Relaxed structures from a DFT study of one Mg atom on free-standing monolayer 1H-WSe2 with a vacancy of one W and three of its Se neighbours (cut from the upper face)

They can include metastable forms and reference structures, such as a clean host or a free molecule. Learned potentials proposed many of the starting structures, and made any amorphous part.

A slab (MgSe51W26), relaxed in r2SCAN+rVV10:
78
Lattice="14.8463 8.5715 0 -14.8463 8.5715 0 0 0 17" pbc="T T F"
Se -1.722 4.82 6.018
Se 1.629 4.804 6.049
Se 9.813 7.628 6.025
Se 11.508 10.486 6.003
Se -5.017 4.761 6.136
Se 4.885 4.757 6.12
Se 8.179 4.762 6.108
Se -10.009 7.588 6.139
Se -3.372 7.643 6.112
Se 6.533 7.641 6.118
Se -0.051 7.665 6.098
Se 3.256 7.652 6.124
Se -11.629 10.391 6.125
Se -8.326 10.476 6.129
Se -5.018 10.477 6.12
Se -1.697 10.511 6.112
Se 1.603 10.517 6.128
Se 8.205 10.502 6.138
Se -3.345 13.311 6.05
Se 0.027 13.408 6.11
Se 3.242 13.408 6.141
Se -6.681 7.623 6.151
Se 4.896 10.515 6.152
Se 6.528 13.348 6.176
Se 0.012 1.711 6.339
Se -1.43 16.272 6.442
W -1.661 2.916 7.602
W 11.483 8.543 7.61
W 1.555 2.945 7.676
W -0.055 5.72 7.725
W 9.871 5.736 7.733
W -1.749 14.26 7.691
W 4.875 2.859 7.789
W -6.651 5.719 7.821
W -3.338 5.725 7.767
W 3.237 5.733 7.78
W 6.535 5.73 7.775
W -11.642 8.516 7.801
W -8.335 8.588 7.805
W -5.01 8.583 7.796
W -1.712 8.596 7.767
W 1.598 8.599 7.781
W 4.898 8.593 7.801
W 8.213 8.569 7.772
W -6.662 11.433 7.786
W -3.366 11.449 7.776
W 6.558 11.436 7.822
W 9.916 11.403 7.767
W -0.055 11.47 7.781
W 3.237 11.473 7.809
W 1.618 14.346 7.818
W 4.864 14.299 7.843
Se 1.136 16.453 9.04
Se 11.75 10.356 9.345
Se 3.109 1.928 9.414
Se -4.954 4.734 9.445
Se -1.661 4.71 9.379
Se 1.543 4.766 9.418
Se 4.887 4.776 9.445
Se 8.216 4.795 9.417
Se -3.342 7.62 9.443
Se -0.064 7.616 9.414
Se 6.566 7.631 9.449
Se 9.936 7.634 9.385
Se -1.706 10.501 9.437
Se 8.263 10.466 9.447
Se -3.352 13.39 9.424
Se -0.111 13.431 9.431
Se -9.993 7.645 9.494
Se -6.657 7.637 9.469
Se 3.237 7.633 9.453
Se -8.321 10.506 9.459
Se -5.004 10.497 9.453
Se 1.574 10.503 9.452
Se 4.891 10.494 9.475
Se 6.552 13.334 9.493
Se 3.175 13.376 9.502
Mg -12.122 8.288 10.997

A slab (MgSe51W26), relaxed in r2SCAN+rVV10:
78
Lattice="14.8463 8.5715 0 -14.8463 8.5715 0 0 0 17" pbc="T T F"
Se -3.331 1.924 6.72
Se -1.679 4.826 6.75
Se 0.031 1.921 6.786
Se 1.7 4.804 6.773
Se 9.828 7.614 6.75
Se 0.011 7.655 6.845
Se -6.623 13.307 6.845
Se -3.31 13.27 6.773
Se -1.645 16.157 6.789
Se 4.942 4.732 6.858
Se -8.248 4.763 6.941
Se -4.96 4.755 6.885
Se -9.918 7.564 6.898
Se -6.607 7.601 6.91
Se -3.31 7.634 6.867
Se 3.314 7.638 6.873
Se 6.581 7.623 6.867
Se -11.548 10.346 6.854
Se -8.259 10.442 6.878
Se -4.957 10.455 6.873
Se -1.626 10.498 6.858
Se 1.674 10.504 6.878
Se 4.961 10.494 6.91
Se 8.249 10.491 6.885
Se 0.113 13.4 6.853
Se 3.336 13.381 6.899
Mg -14.184 8.192 7.547
W -1.633 2.898 8.314
W 11.521 8.539 8.314
W 1.622 2.912 8.37
W -1.709 14.282 8.371
W -4.885 2.821 8.508
W -3.273 5.709 8.514
W 0.007 5.696 8.456
W 3.291 5.708 8.517
W 6.589 5.708 8.517
W -1.648 8.584 8.517
W 1.659 8.586 8.531
W 8.266 8.553 8.514
W -9.922 11.4 8.521
W -6.606 11.415 8.53
W -3.298 11.44 8.517
W 0.014 11.465 8.522
W -4.928 14.29 8.457
W -9.909 5.722 8.608
W -6.578 5.703 8.581
W -11.528 8.482 8.585
W -8.266 8.552 8.567
W -4.945 8.568 8.555
W 4.955 8.571 8.554
W 6.619 11.417 8.581
W 3.308 11.455 8.567
W 1.736 14.315 8.586
Se -13.492 7.79 10.014
Se -3.05 1.762 10.057
Se 3.16 1.915 10.145
Se -1.593 4.672 10.107
Se 1.599 4.708 10.133
Se 10.004 7.617 10.108
Se -3.277 13.405 10.133
Se -0.078 13.449 10.146
Se -4.884 4.713 10.199
Se 4.938 4.741 10.181
Se 8.275 4.779 10.157
Se -6.586 7.62 10.234
Se -3.273 7.604 10.196
Se -0.001 7.588 10.157
Se 3.29 7.602 10.2
Se 6.625 7.605 10.196
Se 8.324 10.446 10.199
Se -8.272 10.484 10.204
Se -4.939 10.494 10.2
Se -1.637 10.497 10.181
Se 1.632 10.494 10.204
Se 4.955 10.467 10.234
Se -8.223 4.748 10.254
Se -9.916 7.636 10.28
Se 3.276 13.343 10.28

A slab (MgSe51W26), relaxed in r2SCAN+rVV10:
78
Lattice="14.8463 8.5715 0 -14.8463 8.5715 0 0 0 17" pbc="T T F"
Se -3.294 1.9 6.754
Se 4.924 4.737 6.83
Se 8.221 4.746 6.82
Se -1.659 4.771 6.752
Se 1.669 4.781 6.769
Se -3.307 7.626 6.834
Se 0 7.65 6.821
Se 3.3 7.63 6.841
Se 6.588 7.623 6.833
Se 9.884 7.622 6.751
Se -8.279 10.457 6.848
Se -4.957 10.47 6.841
Se -1.64 10.51 6.831
Se 1.65 10.513 6.849
Se -3.306 13.307 6.769
Se 0.074 1.745 6.879
Se -8.258 4.768 6.9
Se -4.954 4.751 6.854
Se -9.95 7.574 6.865
Se -6.614 7.607 6.866
Se -11.588 10.337 6.87
Se 4.95 10.497 6.867
Se 8.255 10.486 6.854
Se 0.099 13.439 6.87
Se 3.31 13.403 6.866
Se -1.477 16.203 6.876
W -1.602 2.87 8.372
W 1.563 2.914 8.389
W -0.003 5.698 8.447
W 9.908 5.725 8.447
W 11.558 8.523 8.373
W -1.743 14.333 8.391
W -4.9 2.829 8.495
W 4.91 2.846 8.502
W -6.583 5.708 8.538
W -3.275 5.703 8.487
W 3.278 5.702 8.496
W 6.577 5.709 8.488
W -8.277 8.558 8.525
W -4.948 8.572 8.513
W -1.656 8.592 8.489
W 1.649 8.589 8.499
W 4.948 8.571 8.512
W 8.269 8.556 8.486
W -6.613 11.42 8.499
W 6.612 11.419 8.538
W -3.299 11.454 8.496
W -0.009 11.468 8.503
W 3.296 11.462 8.525
W -9.918 5.726 8.572
W -11.531 8.465 8.594
W 1.748 14.326 8.596
Mg 14.343 8.856 9.05
Se -3.126 1.803 10.098
Se 3.151 1.917 10.124
Se -1.599 4.691 10.115
Se 1.583 4.727 10.137
Se 8.256 4.778 10.133
Se -0.009 7.603 10.134
Se 9.983 7.61 10.115
Se -13.367 7.719 10.097
Se -3.304 13.409 10.138
Se -0.086 13.457 10.126
Se -4.899 4.729 10.171
Se -8.227 4.75 10.212
Se 4.927 4.751 10.163
Se -9.895 7.64 10.249
Se -6.592 7.625 10.188
Se -3.282 7.608 10.16
Se 3.285 7.61 10.165
Se 6.616 7.61 10.159
Se 8.301 10.45 10.17
Se -8.281 10.488 10.168
Se -4.948 10.493 10.165
Se -1.651 10.5 10.164
Se 1.623 10.499 10.169
Se 4.946 10.468 10.187
Se 3.283 13.322 10.249

A slab (MgSe51W26), relaxed in r2SCAN+rVV10:
78
Lattice="14.8463 8.5715 0 -14.8463 8.5715 0 0 0 17" pbc="T T F"
Se 13.167 7.602 6.695
Se -0.003 1.886 6.81
Se -1.667 4.842 6.846
Se 1.661 4.871 6.822
Se -9.798 7.576 6.822
Se 3.359 13.28 6.846
Se 1.631 16.198 6.81
Se -3.273 1.895 6.877
Se 3.259 1.883 6.857
Se 9.835 7.598 6.852
Se -3.349 13.291 6.851
Se 0.004 13.362 6.877
Se -8.186 4.725 6.962
Se -4.923 4.743 6.972
Se 4.926 4.738 6.964
Se 8.197 4.733 6.963
Se -6.571 7.612 6.983
Se -3.299 7.648 6.985
Se 3.306 7.648 6.983
Se 6.584 7.608 6.983
Se -0.001 7.693 6.961
Se -8.281 10.47 6.964
Se -4.966 10.471 6.983
Se -1.643 10.513 6.971
Se 1.646 10.51 6.972
Se 4.973 10.463 6.985
Se 8.283 10.465 6.971
W -1.534 2.951 8.434
W 1.516 2.983 8.39
W -11.507 8.394 8.391
W 11.56 8.437 8.425
W 1.786 14.34 8.434
W -1.76 14.365 8.425
W -4.876 2.818 8.607
W 4.863 2.809 8.588
W -9.894 5.714 8.555
W -6.563 5.701 8.639
W -3.264 5.707 8.62
W 0.001 5.719 8.555
W 3.261 5.698 8.611
W 6.565 5.696 8.639
W 9.903 5.718 8.56
W -8.282 8.548 8.611
W 8.281 8.549 8.619
W -1.652 8.615 8.641
W 1.655 8.611 8.639
W -6.632 11.41 8.639
W 6.634 11.406 8.642
W -3.302 11.47 8.619
W 0.002 11.513 8.607
W 3.31 11.465 8.62
Mg 14.692 8.484 8.678
W -4.947 8.579 8.658
W 4.956 8.571 8.658
Se -3.016 1.748 10.126
Se 2.947 1.703 10.081
Se 0.005 13.658 10.126
Se -1.573 4.698 10.239
Se 1.574 4.69 10.23
Se -9.998 7.591 10.231
Se 10.013 7.599 10.23
Se -3.259 13.445 10.229
Se 3.281 13.433 10.239
Se -4.89 4.715 10.289
Se 4.882 4.698 10.278
Se -8.253 4.767 10.271
Se 8.257 4.768 10.272
Se -6.62 7.616 10.3
Se -3.28 7.613 10.305
Se 0.001 7.614 10.271
Se 3.284 7.603 10.299
Se 6.623 7.605 10.304
Se -8.337 10.452 10.278
Se -4.949 10.505 10.304
Se 4.952 10.497 10.305
Se 8.325 10.451 10.291
Se -1.634 10.557 10.291
Se 1.637 10.552 10.289

A slab (MgSe51W26), relaxed in r2SCAN+rVV10:
78
Lattice="14.8463 8.5715 0 -14.8463 8.5715 0 0 0 17" pbc="T T F"
Mg -1.382 0.799 5.937
Se -3.276 1.891 7.588
Se -1.647 4.77 7.614
Se 1.694 4.774 7.613
Se 9.892 7.612 7.614
Se -3.288 13.289 7.613
Se -4.948 4.747 7.714
Se 4.954 4.736 7.687
Se -8.253 4.765 7.744
Se -9.929 7.59 7.708
Se -6.598 7.597 7.714
Se -3.296 7.613 7.688
Se 0.018 7.632 7.678
Se 3.322 7.628 7.691
Se 6.605 7.619 7.688
Se -11.548 10.382 7.678
Se -8.249 10.45 7.696
Se -4.945 10.452 7.691
Se -1.625 10.485 7.687
Se 1.671 10.49 7.696
Se 4.967 10.487 7.714
Se 8.261 10.483 7.714
Se -6.6 13.311 7.678
Se 0.081 13.382 7.679
Se 3.309 13.375 7.708
Se 0.08 1.656 7.971
Se -1.394 16.246 7.972
W -1.624 2.877 9.229
W 11.542 8.539 9.229
W -4.885 2.82 9.349
W 1.668 2.925 9.261
W -3.266 5.698 9.347
W 0.025 5.683 9.303
W 3.298 5.707 9.344
W 6.603 5.708 9.343
W -1.642 8.57 9.343
W 8.278 8.55 9.347
W -9.908 11.401 9.35
W -3.294 11.432 9.344
W -1.7 14.235 9.261
W -4.91 14.28 9.303
W -9.922 5.728 9.398
W -6.581 5.703 9.389
W -11.545 8.529 9.399
W -8.253 8.554 9.37
W -4.938 8.557 9.367
W 1.668 8.577 9.352
W 4.967 8.569 9.367
W -6.594 11.41 9.352
W 3.312 11.441 9.37
W 6.617 11.419 9.389
W 0.018 11.452 9.35
W 1.687 14.305 9.399
Se -13.641 7.875 10.409
Se -3.083 1.78 10.952
Se 3.191 1.911 11.002
Se -4.897 4.718 11.022
Se -1.586 4.69 10.971
Se 1.625 4.736 10.997
Se 4.952 4.743 11.007
Se -6.587 7.614 11.043
Se -3.273 7.599 11.018
Se 0.011 7.59 10.987
Se 3.307 7.606 11.019
Se 6.629 7.606 11.018
Se 9.991 7.6 10.971
Se -8.256 10.475 11.021
Se -4.934 10.475 11.02
Se -1.632 10.482 11.007
Se 1.647 10.483 11.022
Se 4.958 10.469 11.043
Se 8.311 10.453 11.022
Se -6.568 13.338 10.987
Se -3.29 13.366 10.997
Se -0.06 13.424 11.002
Se -8.241 4.758 11.053
Se -9.929 7.651 11.063
Se 3.256 13.344 11.063
